Relaxed structures: Fm-3m KF(100) on Pbam Bi2Al4O9(010)

6 cells of KF(100) on 2 of Bi2Al4O9(010), with [011] along [100]; the film is strained by +3.1% and +1.4% in the plane and −0.6% along its normal. The learned potential PET-MAD placed the film on the substrate, for up to three pairs of terminations. DFT then relaxed up to 6 Å on each side of the interface, with the rest of the substrate held and the rest of the film rigid, and the same atoms of each slab alone.

The interface (40 Al, 20 Bi, 42 F, 42 K and 90 O atoms), relaxed in r2SCAN+rVV10:
234
Lattice="0 7.6954 0 -11.3532 0 0 0 0 53.76" pbc="T T F"
Bi -5.781 1.95 7.051
Bi -0.104 1.95 7.051
O -9.682 2.85 7.298
O -4.005 2.85 7.298
O -6.915 3.17 8.225
O -1.239 3.17 8.225
Al -8.535 2.617 8.583
Al -2.858 2.617 8.583
O -11.284 0.734 8.808
O -5.607 0.734 8.808
O -8.466 0.828 8.871
O -2.789 0.828 8.871
Al -9.864 7.62 9.737
Al -7.089 7.638 9.745
Al -4.187 7.62 9.737
Al -1.412 7.638 9.745
O -9.003 3.442 10.053
O -3.326 3.442 10.053
O -8.489 6.432 10.114
O -2.812 6.432 10.114
O -11.327 6.534 10.198
O -5.65 6.534 10.198
Bi -11.226 2.687 10.94
Bi -5.549 2.687 10.94
Al -8.586 4.877 10.955
Al -2.91 4.877 10.955
O -9.907 0.922 11.291
O -7.085 0.934 11.283
O -4.23 0.922 11.291
O -1.408 0.934 11.283
O -7.122 4.781 11.981
O -1.446 4.781 11.981
O -9.967 4.856 12.072
O -4.29 4.856 12.072
Bi -5.738 6.415 12.339
Bi -0.061 6.415 12.339
Al -8.485 1.151 12.366
Al -2.809 1.151 12.366
O -8.523 2.782 12.993
O -2.846 2.782 12.993
O -5.677 2.746 13.127
O 0 2.746 13.127
O -8.515 0 13.682
O -2.838 0 13.682
Al -9.876 3.848 13.682
Al -7.154 3.848 13.682
Al -4.199 3.848 13.682
Al -1.477 3.848 13.682
O -5.677 4.949 14.236
O 0 4.949 14.236
O -8.515 4.905 14.387
O -2.838 4.905 14.387
Bi -5.677 1.285 15.019
Bi 0 1.285 15.019
Al -8.515 6.551 14.995
Al -2.838 6.551 14.995
O -9.932 2.874 15.351
O -7.098 2.874 15.351
O -4.256 2.874 15.351
O -1.421 2.874 15.351
O -9.932 6.722 16.062
O -7.098 6.722 16.062
O -4.256 6.722 16.062
O -1.421 6.722 16.062
Al -8.515 2.703 16.419
Al -2.838 2.703 16.419
Bi -5.677 5.132 16.395
Bi 0 5.132 16.395
O -8.515 1.058 17.026
O -2.838 1.058 17.026
O -5.677 1.102 17.178
O 0 1.102 17.178
Al -9.876 0 17.732
Al -7.154 0 17.732
Al -4.199 0 17.732
Al -1.477 0 17.732
O -8.515 3.848 17.732
O -2.838 3.848 17.732
O -5.677 6.594 18.287
O 0 6.594 18.287
O -8.515 6.638 18.438
O -2.838 6.638 18.438
Al -8.515 4.992 19.046
Al -2.838 4.992 19.046
Bi -5.677 2.563 19.07
Bi 0 2.563 19.07
O -9.932 0.974 19.402
O -7.098 0.974 19.402
O -4.256 0.974 19.402
O -1.421 0.974 19.402
O -9.932 4.821 20.113
O -7.098 4.821 20.113
O -4.256 4.821 20.113
O -1.421 4.821 20.113
Bi -5.677 6.411 20.446
Bi 0 6.411 20.446
Al -8.515 1.145 20.47
Al -2.838 1.145 20.47
O -8.515 2.79 21.077
O -2.838 2.79 21.077
O -5.677 2.746 21.229
O 0 2.746 21.229
O -8.515 0 21.783
O -2.838 0 21.783
Al -9.876 3.848 21.783
Al -7.154 3.848 21.783
Al -4.199 3.848 21.783
Al -1.477 3.848 21.783
O -5.677 4.941 22.371
O 0 4.946 22.384
O -8.518 4.904 22.468
O -2.835 4.904 22.468
Bi -5.676 1.263 23.107
Al -8.509 6.533 23.079
Al -2.846 6.534 23.079
Bi 0.001 1.355 23.201
O -7.092 2.83 23.401
O -4.26 2.831 23.403
O -9.92 2.934 23.515
O -1.433 2.933 23.514
O -7.102 6.753 24.134
O -4.252 6.754 24.134
O -9.915 6.717 24.189
O -1.439 6.718 24.189
Al -8.442 2.816 24.55
Bi -0.002 5.072 24.527
Al -2.91 2.816 24.551
Bi -5.678 5.014 24.556
O -5.677 1.145 25.296
O -0.001 1.149 25.33
O -8.517 1.214 25.322
O -2.837 1.214 25.322
O -8.111 4.212 25.523
O -3.229 4.212 25.526
Al -9.891 0.029 25.739
Al -7.119 0.011 25.681
Al -4.236 0.01 25.682
Al -1.465 0.029 25.74
O -5.678 6.727 26.438
O -0.002 6.841 26.554
O -8.495 6.853 26.635
O -2.86 6.852 26.637
Al -8.41 5.066 27.021
Al -2.944 5.066 27.026
O -9.937 4.51 27.636
O -1.422 4.513 27.66
O -4.178 4.845 28.252
O -7.187 4.85 28.257
Bi -11.349 5.728 28.395
Bi -5.679 6.159 28.59
K -7.668 3.532 30.619
K -3.707 3.534 30.619
F -5.691 1.499 30.947
F -5.685 5.467 30.872
F -9.634 5.557 30.944
K -0.017 3.477 30.984
F -1.747 5.562 30.953
K -7.74 7.486 31.019
K -3.64 7.488 31.025
F -9.496 1.656 31.066
F -1.885 1.657 31.069
K -0.015 7.568 31.187
K -5.692 1.687 33.517
F -7.584 3.598 33.511
F -3.8 3.597 33.512
K -5.691 5.474 33.538
K -9.44 1.693 33.632
K -1.944 1.693 33.633
F -0.015 3.561 33.586
K -9.48 5.472 33.564
K -1.904 5.472 33.567
F -7.595 7.408 33.572
F -3.79 7.409 33.575
F -0.015 7.442 33.666
F -9.476 1.656 36.202
F -5.692 1.656 36.202
F -1.908 1.656 36.202
K -7.584 3.58 36.202
K -3.8 3.58 36.202
K -0.015 3.58 36.202
F -9.476 5.503 36.202
F -5.692 5.503 36.202
F -1.908 5.503 36.202
K -7.584 7.427 36.202
K -3.8 7.427 36.202
K -0.015 7.427 36.202
K -9.476 1.656 38.824
K -5.692 1.656 38.824
K -1.908 1.656 38.824
F -7.584 3.58 38.824
F -3.8 3.58 38.824
F -0.015 3.58 38.824
K -9.476 5.503 38.824
K -5.692 5.503 38.824
K -1.908 5.503 38.824
F -7.584 7.427 38.824
F -3.8 7.427 38.824
F -0.015 7.427 38.824
F -9.476 1.656 41.447
F -5.692 1.656 41.447
F -1.908 1.656 41.447
K -7.584 3.58 41.447
K -3.8 3.58 41.447
K -0.015 3.58 41.447
F -9.476 5.503 41.447
F -5.692 5.503 41.447
F -1.908 5.503 41.447
K -7.584 7.427 41.447
K -3.8 7.427 41.447
K -0.015 7.427 41.447
K -9.467 1.663 44.072
K -5.682 1.663 44.072
K -1.898 1.663 44.072
F -7.585 3.582 44.085
F -3.8 3.582 44.085
F -0.016 3.582 44.085
K -9.467 5.511 44.072
K -5.682 5.511 44.072
K -1.898 5.511 44.072
F -7.585 7.43 44.085
F -3.8 7.43 44.085
F -0.016 7.43 44.085
F -9.477 1.654 46.677
F -5.692 1.654 46.677
F -1.908 1.654 46.677
K -7.584 3.579 46.697
K -3.8 3.579 46.697
K -0.015 3.579 46.697
F -9.477 5.501 46.677
F -5.692 5.501 46.677
F -1.908 5.501 46.677
K -7.584 7.427 46.697
K -3.8 7.427 46.697
K -0.015 7.427 46.697

The strained slab of Fm-3m KF(100) alone (42 F and 42 K atoms), relaxed in r2SCAN+rVV10:
84
Lattice="0 7.6954 0 -11.3532 0 0 0 0 28.8" pbc="T T F"
F -9.478 1.655 6.545
F -5.693 1.655 6.545
F -1.909 1.655 6.545
K -7.585 3.579 6.527
K -3.801 3.579 6.527
K -0.017 3.579 6.527
F -9.478 5.502 6.545
F -5.693 5.502 6.545
F -1.909 5.502 6.545
K -7.585 7.426 6.527
K -3.801 7.426 6.527
K -0.017 7.426 6.527
F -7.586 3.579 9.146
F -3.801 3.579 9.146
F -0.017 3.579 9.146
F -7.586 7.427 9.146
F -3.801 7.427 9.146
F -0.017 7.427 9.146
K -9.478 1.655 9.155
K -5.693 1.655 9.155
K -1.909 1.655 9.155
K -9.478 5.502 9.155
K -5.693 5.502 9.155
K -1.909 5.502 9.155
F -9.477 1.655 11.777
F -5.693 1.655 11.777
F -1.909 1.655 11.777
K -7.585 3.578 11.777
K -3.801 3.578 11.777
K -0.016 3.578 11.777
F -9.477 5.502 11.777
F -5.693 5.502 11.777
F -1.909 5.502 11.777
K -7.585 7.426 11.777
K -3.801 7.426 11.777
K -0.016 7.426 11.777
K -9.477 1.655 14.4
K -5.693 1.655 14.4
K -1.909 1.655 14.4
F -7.585 3.578 14.4
F -3.801 3.578 14.4
F -0.016 3.578 14.4
K -9.477 5.502 14.4
K -5.693 5.502 14.4
K -1.909 5.502 14.4
F -7.585 7.426 14.4
F -3.801 7.426 14.4
F -0.016 7.426 14.4
F -9.477 1.655 17.022
F -5.693 1.655 17.022
F -1.909 1.655 17.022
K -7.585 3.578 17.022
K -3.801 3.578 17.022
K -0.016 3.578 17.022
F -9.477 5.502 17.022
F -5.693 5.502 17.022
F -1.909 5.502 17.022
K -7.585 7.426 17.022
K -3.801 7.426 17.022
K -0.016 7.426 17.022
K -9.468 1.662 19.648
K -5.683 1.662 19.648
K -1.899 1.662 19.648
K -9.468 5.51 19.648
K -5.683 5.51 19.648
K -1.899 5.51 19.648
F -7.586 3.581 19.661
F -3.801 3.581 19.661
F -0.017 3.581 19.661
F -7.586 7.429 19.661
F -3.801 7.429 19.661
F -0.017 7.429 19.661
F -9.478 1.653 22.253
F -5.693 1.653 22.253
F -1.909 1.653 22.253
K -7.585 3.578 22.273
K -3.801 3.578 22.273
K -0.016 3.578 22.273
F -9.478 5.5 22.253
F -5.693 5.5 22.253
F -1.909 5.5 22.253
K -7.585 7.426 22.273
K -3.801 7.426 22.273
K -0.016 7.426 22.273
